Relaxed structures from a DFT study of 1,2,4-triazole adsorbed on amorphous Al2O3 with 7.2 OH per nm²

They can include metastable forms and reference structures, such as a clean host or a free molecule. Learned potentials proposed many of the starting structures, and made any amorphous part.

A slab (Al36C2H17N3O61), relaxed in r2SCAN+rVV10 with the first 52 atoms held:
119
Lattice="10.3634 0 0 -0.0736 10.699 0 0 0 33" pbc="T T F"
H 0.559 4.656 5
H 9.607 0.713 5.199
H 5.632 10.403 5.731
O 0.467 5.129 5.829
O 9.748 10.666 5.761
H 9.216 6.821 6.071
O 5.081 10.394 6.52
H 5.85 3.325 6.611
H 1.074 0.032 6.696
O 8.667 6.339 6.703
O 9.895 2.857 6.856
O 7.309 9.059 6.923
O 7.394 1.112 7.008
O 5.21 2.731 7.013
O 2.407 3.369 7.13
Al 9.449 4.684 7.081
Al 1.776 5.05 7.104
O 2.843 6.349 7.106
Al 8.641 10.293 7.097
O 1.708 0.529 7.281
Al 1.059 2.227 7.485
Al 5.694 1.061 7.626
O 7.882 4.029 7.639
O 9.609 8.793 7.656
Al 5.698 9.097 7.78
Al 8.473 2.212 7.85
Al 8.071 7.673 7.858
O 3.776 9.044 8.201
Al 3.864 3.176 8.336
O 0.419 4.942 8.326
O 9.387 0.712 8.424
Al 3.141 7.388 8.432
O 4.031 1.361 8.509
O 6.329 7.542 8.528
Al 2.936 10.63 8.5
O 5.972 10.427 8.972
Al 6.879 4.149 9.114
O 0.801 2.328 9.245
O 5.134 4.168 9.174
Al 10.305 8.272 9.16
O 1.593 7.613 9.329
O 9.011 7.104 9.36
O 7.605 2.534 9.503
O 2.728 4.054 9.619
Al 0.226 0.58 9.739
O 4.096 6.629 9.674
Al 0.954 4.024 9.782
O 1.936 10.629 9.955
O 7.274 5.504 10.122
Al 5.875 6.843 10.183
O 9.971 9.604 10.252
Al 4.009 4.947 10.604
Al 5.901 10.113 10.643
Al 8.884 5.943 10.717
O 10.044 4.542 10.951
Al 8.028 1.813 11.08
Al 1.994 7.266 11.079
O 9.754 1.322 11.226
O 6.377 8.438 11.205
O 4.396 10.535 11.494
O 6.895 0.558 11.573
O 2.476 5.645 11.562
O 5.234 5.971 11.617
O 0.272 7.43 11.656
Al 2.562 10.388 11.684
O 4.519 3.552 11.754
Al 10.098 9.128 11.898
O 2.753 8.527 12.056
O 7.672 3.112 12.192
O 2.316 1.427 12.333
O 8.605 5.957 12.523
O 0.895 10.22 12.524
Al 0.425 1.2 12.716
Al 3.506 2.587 12.834
Al 6.031 3.347 12.75
Al 9.607 4.38 12.806
Al 7.067 8.462 12.892
Al 5.356 0.227 13.032
O 8.814 8.661 12.973
Al 2.262 5.345 13.303
Al 5.145 6.124 13.322
O 0.267 2.91 13.38
Al 9.96 7.021 13.429
O 5.096 1.911 13.5
O 0.544 5.491 13.52
H 1.219 3.263 13.66
O 2.608 3.723 13.796
O 6.619 9.974 13.774
O 6.021 4.688 13.893
O 3.497 6.548 13.87
O 6.474 7.14 13.878
Al 2.864 8.319 13.926
O 3.891 9.988 13.902
O 9.479 0.879 13.986
O 1.005 8.035 14.149
O 8.637 4.14 14.352
Al 7.593 5.628 14.379
Al 8.061 10.615 14.619
Al 9.147 2.502 14.802
O 8.951 6.8 14.932
H 3.901 10.069 14.872
H 0.801 8.395 15.019
O 7.593 1.544 15.291
H 8.685 7.638 15.363
H 6.715 1.864 15.5
O 3.064 8.59 15.684
O 8.487 9.419 15.807
N 7.124 5.418 16.333
H 2.877 7.875 16.291
O 9.838 2.721 16.398
H 0.364 3.07 16.473
H 8.828 9.701 16.656
H 8.636 4.032 16.816
H 5.493 6.677 16.761
C 6.215 5.963 17.131
N 7.839 4.614 17.15
C 7.325 4.707 18.379
N 6.301 5.55 18.408
H 7.718 4.151 19.214

A slab (Al36C2H17N3O61), relaxed in r2SCAN+rVV10 with the first 52 atoms held:
119
Lattice="10.3634 0 0 -0.0736 10.699 0 0 0 33" pbc="T T F"
H 0.559 4.656 5
H 9.607 0.713 5.199
H 5.632 10.403 5.731
O 0.467 5.129 5.829
O 9.748 10.666 5.761
H 9.216 6.821 6.071
O 5.081 10.394 6.52
H 5.85 3.325 6.611
H 1.074 0.032 6.696
O 8.667 6.339 6.703
O 9.895 2.857 6.856
O 7.309 9.059 6.923
O 7.394 1.112 7.008
O 5.21 2.731 7.013
O 2.407 3.369 7.13
Al 9.449 4.684 7.081
Al 1.776 5.05 7.104
O 2.843 6.349 7.106
Al 8.641 10.293 7.097
O 1.708 0.529 7.281
Al 1.059 2.227 7.485
Al 5.694 1.061 7.626
O 7.882 4.029 7.639
O 9.609 8.793 7.656
Al 5.698 9.097 7.78
Al 8.473 2.212 7.85
Al 8.071 7.673 7.858
O 3.776 9.044 8.201
Al 3.864 3.176 8.336
O 0.419 4.942 8.326
O 9.387 0.712 8.424
Al 3.141 7.388 8.432
O 4.031 1.361 8.509
O 6.329 7.542 8.528
Al 2.936 10.63 8.5
O 5.972 10.427 8.972
Al 6.879 4.149 9.114
O 0.801 2.328 9.245
O 5.134 4.168 9.174
Al 10.305 8.272 9.16
O 1.593 7.613 9.329
O 9.011 7.104 9.36
O 7.605 2.534 9.503
O 2.728 4.054 9.619
Al 0.226 0.58 9.739
O 4.096 6.629 9.674
Al 0.954 4.024 9.782
O 1.936 10.629 9.955
O 7.274 5.504 10.122
Al 5.875 6.843 10.183
O 9.971 9.604 10.252
Al 4.009 4.947 10.604
Al 5.901 10.113 10.643
Al 8.884 5.943 10.717
O 10.044 4.543 10.951
Al 8.028 1.814 11.08
Al 1.994 7.266 11.079
O 9.754 1.322 11.226
O 6.377 8.438 11.205
O 4.397 10.536 11.494
O 6.895 0.558 11.574
O 2.476 5.645 11.563
O 5.235 5.971 11.617
O 0.272 7.431 11.656
Al 2.562 10.389 11.684
O 4.518 3.553 11.754
Al 10.098 9.128 11.898
O 2.754 8.528 12.055
O 7.672 3.113 12.191
O 2.316 1.428 12.333
O 8.606 5.958 12.523
O 0.895 10.22 12.524
Al 0.425 1.201 12.716
Al 3.506 2.588 12.834
Al 6.031 3.347 12.751
Al 9.608 4.381 12.806
Al 7.067 8.463 12.892
Al 5.356 0.228 13.032
O 8.814 8.662 12.973
Al 2.263 5.346 13.303
Al 5.145 6.124 13.323
O 0.267 2.91 13.381
Al 9.961 7.021 13.429
O 5.096 1.911 13.5
O 0.545 5.492 13.52
H 1.221 3.263 13.66
O 2.608 3.723 13.796
O 6.619 9.975 13.774
O 6.022 4.689 13.893
O 3.498 6.549 13.87
O 6.474 7.141 13.878
Al 2.864 8.32 13.926
O 3.891 9.988 13.902
O 9.479 0.88 13.986
O 1.006 8.035 14.148
O 8.637 4.14 14.352
Al 7.594 5.628 14.377
Al 8.061 10.617 14.62
Al 9.149 2.503 14.803
O 8.953 6.8 14.931
H 3.901 10.069 14.871
H 0.803 8.394 15.02
O 7.594 1.546 15.292
H 8.686 7.638 15.363
H 6.718 1.866 15.508
O 3.064 8.591 15.684
O 8.487 9.421 15.807
N 7.13 5.425 16.332
H 2.881 7.876 16.291
O 9.838 2.723 16.399
H 0.366 3.068 16.475
H 8.825 9.702 16.658
H 8.643 4.04 16.816
H 5.516 6.704 16.763
C 6.237 5.99 17.135
N 7.852 4.631 17.152
C 7.359 4.75 18.387
N 6.341 5.599 18.418
H 7.763 4.206 19.226

A slab (Al36C2H17N3O61), relaxed in r2SCAN+rVV10 with the first 52 atoms held:
119
Lattice="10.3634 0 0 -0.0736 10.699 0 0 0 33" pbc="T T F"
H 0.559 4.656 5
H 9.607 0.713 5.199
H 5.632 10.403 5.731
O 0.467 5.129 5.829
O 9.748 10.666 5.761
H 9.216 6.821 6.071
O 5.081 10.394 6.52
H 5.85 3.325 6.611
H 1.074 0.032 6.696
O 8.667 6.339 6.703
O 9.895 2.857 6.856
O 7.309 9.059 6.923
O 7.394 1.112 7.008
O 5.21 2.731 7.013
O 2.407 3.369 7.13
Al 9.449 4.684 7.081
Al 1.776 5.05 7.104
O 2.843 6.349 7.106
Al 8.641 10.293 7.097
O 1.708 0.529 7.281
Al 1.059 2.227 7.485
Al 5.694 1.061 7.626
O 7.882 4.029 7.639
O 9.609 8.793 7.656
Al 5.698 9.097 7.78
Al 8.473 2.212 7.85
Al 8.071 7.673 7.858
O 3.776 9.044 8.201
Al 3.864 3.176 8.336
O 0.419 4.942 8.326
O 9.387 0.712 8.424
Al 3.141 7.388 8.432
O 4.031 1.361 8.509
O 6.329 7.542 8.528
Al 2.936 10.63 8.5
O 5.972 10.427 8.972
Al 6.879 4.149 9.114
O 0.801 2.328 9.245
O 5.134 4.168 9.174
Al 10.305 8.272 9.16
O 1.593 7.613 9.329
O 9.011 7.104 9.36
O 7.605 2.534 9.503
O 2.728 4.054 9.619
Al 0.226 0.58 9.739
O 4.096 6.629 9.674
Al 0.954 4.024 9.782
O 1.936 10.629 9.955
O 7.274 5.504 10.122
Al 5.875 6.843 10.183
O 9.971 9.604 10.252
Al 4.009 4.947 10.604
Al 5.91 10.113 10.643
Al 8.882 5.943 10.716
O 10.044 4.547 10.95
Al 8.035 1.815 11.079
Al 1.992 7.268 11.082
O 9.758 1.32 11.227
O 6.385 8.434 11.199
O 4.402 10.531 11.49
O 6.907 0.557 11.57
O 2.476 5.647 11.563
O 5.235 5.971 11.618
O 4.527 3.55 11.748
O 0.268 7.442 11.666
Al 2.567 10.386 11.683
Al 10.095 9.139 11.901
O 2.757 8.526 12.057
O 7.68 3.112 12.194
O 2.324 1.428 12.327
O 8.608 5.965 12.524
O 0.903 10.221 12.521
Al 0.441 1.205 12.713
Al 6.035 3.348 12.745
Al 3.511 2.591 12.832
Al 9.615 4.384 12.809
Al 7.063 8.457 12.887
Al 5.345 0.226 13.031
O 8.809 8.706 12.994
Al 2.268 5.343 13.307
Al 5.145 6.12 13.324
O 0.268 2.913 13.364
Al 9.975 7.022 13.434
O 5.102 1.912 13.499
O 0.55 5.495 13.515
H 1.207 3.263 13.673
O 2.62 3.726 13.791
O 6.598 9.964 13.761
O 6.028 4.687 13.892
O 3.5 6.55 13.87
O 6.476 7.138 13.877
Al 2.866 8.321 13.929
O 3.867 10.006 13.898
O 9.511 0.871 13.996
O 1.009 8.043 14.16
O 8.644 4.139 14.359
Al 7.598 5.628 14.371
Al 8.08 10.583 14.567
Al 9.138 2.494 14.795
O 8.956 6.807 14.924
H 3.863 10.103 14.865
H 0.799 8.402 15.03
O 7.576 1.505 15.244
H 8.692 7.65 15.346
H 6.678 1.824 15.361
O 3.09 8.588 15.685
O 8.532 9.419 15.787
N 7.154 5.453 16.334
H 2.876 7.879 16.29
O 9.859 2.818 16.352
H 8.254 9.551 16.693
H 8.723 4.138 16.827
H 5.522 6.71 16.761
H 10.177 2.122 16.925
C 6.288 6.051 17.142
N 7.949 4.747 17.167
C 7.522 4.944 18.415
N 6.478 5.763 18.443
H 7.99 4.48 19.268

A slab (Al36C2H17N3O61), relaxed in r2SCAN+rVV10 with the first 52 atoms held:
119
Lattice="10.3634 0 0 -0.0736 10.699 0 0 0 33" pbc="T T F"
H 0.559 4.656 5
H 9.607 0.713 5.199
H 5.632 10.403 5.731
O 0.467 5.129 5.829
O 9.748 10.666 5.761
H 9.216 6.821 6.071
O 5.081 10.394 6.52
H 5.85 3.325 6.611
H 1.074 0.032 6.696
O 8.667 6.339 6.703
O 9.895 2.857 6.856
O 7.309 9.059 6.923
O 7.394 1.112 7.008
O 5.21 2.731 7.013
O 2.407 3.369 7.13
Al 9.449 4.684 7.081
Al 1.776 5.05 7.104
O 2.843 6.349 7.106
Al 8.641 10.293 7.097
O 1.708 0.529 7.281
Al 1.059 2.227 7.485
Al 5.694 1.061 7.626
O 7.882 4.029 7.639
O 9.609 8.793 7.656
Al 5.698 9.097 7.78
Al 8.473 2.212 7.85
Al 8.071 7.673 7.858
O 3.776 9.044 8.201
Al 3.864 3.176 8.336
O 0.419 4.942 8.326
O 9.387 0.712 8.424
Al 3.141 7.388 8.432
O 4.031 1.361 8.509
O 6.329 7.542 8.528
Al 2.936 10.63 8.5
O 5.972 10.427 8.972
Al 6.879 4.149 9.114
O 0.801 2.328 9.245
O 5.134 4.168 9.174
Al 10.305 8.272 9.16
O 1.593 7.613 9.329
O 9.011 7.104 9.36
O 7.605 2.534 9.503
O 2.728 4.054 9.619
Al 0.226 0.58 9.739
O 4.096 6.629 9.674
Al 0.954 4.024 9.782
O 1.936 10.629 9.955
O 7.274 5.504 10.122
Al 5.875 6.843 10.183
O 9.971 9.604 10.252
Al 4.009 4.947 10.604
Al 5.894 10.123 10.645
Al 8.891 5.935 10.702
O 10.05 4.543 10.953
Al 8.015 1.816 11.086
Al 1.982 7.265 11.082
O 9.744 1.33 11.208
O 6.369 8.448 11.2
O 4.389 10.524 11.501
O 6.904 0.546 11.574
O 2.465 5.642 11.556
O 5.236 5.966 11.619
O 0.26 7.419 11.665
Al 2.55 10.385 11.704
O 4.509 3.57 11.76
Al 10.082 9.12 11.897
O 2.735 8.518 12.07
O 7.632 3.127 12.178
O 2.29 1.43 12.31
O 8.602 5.918 12.514
O 0.871 10.216 12.537
Al 0.387 1.195 12.707
Al 3.481 2.586 12.805
Al 6.007 3.334 12.771
Al 9.654 4.354 12.807
Al 7.054 8.517 12.885
O 8.805 8.612 12.964
Al 5.302 0.225 13.06
O 0.285 2.906 13.346
Al 2.253 5.346 13.295
Al 5.124 6.14 13.32
O 5.059 1.913 13.477
O 0.537 5.505 13.527
Al 9.952 7.035 13.465
H 1.223 3.245 13.657
O 2.617 3.732 13.788
O 6.481 7.144 13.808
O 6.588 10.005 13.805
O 9.385 0.914 13.919
O 6.034 4.709 13.922
O 3.482 6.54 13.864
Al 2.848 8.32 13.945
O 3.769 10.049 13.885
Al 7.635 5.622 14.098
O 0.98 8.039 14.192
O 8.645 4.125 14.353
Al 8.014 10.687 14.685
H 3.656 10.273 14.828
Al 9.198 2.507 14.863
O 8.845 6.734 14.944
H 0.789 8.427 15.054
H 8.556 7.584 15.339
O 7.691 1.569 15.496
O 3.118 8.527 15.682
O 8.472 9.4 15.768
H 6.858 1.823 15.966
H 4.293 3.805 16.029
O 0.072 2.557 16.1
H 2.031 2.495 16.153
N 2.982 2.15 16.337
C 4.167 2.771 16.305
H 2.962 7.776 16.255
N 5.135 1.913 16.604
H 8.855 9.621 16.617
N 3.146 0.849 16.659
C 4.457 0.752 16.812
H 10.187 2.401 17.011
H 4.852 10.511 17.062
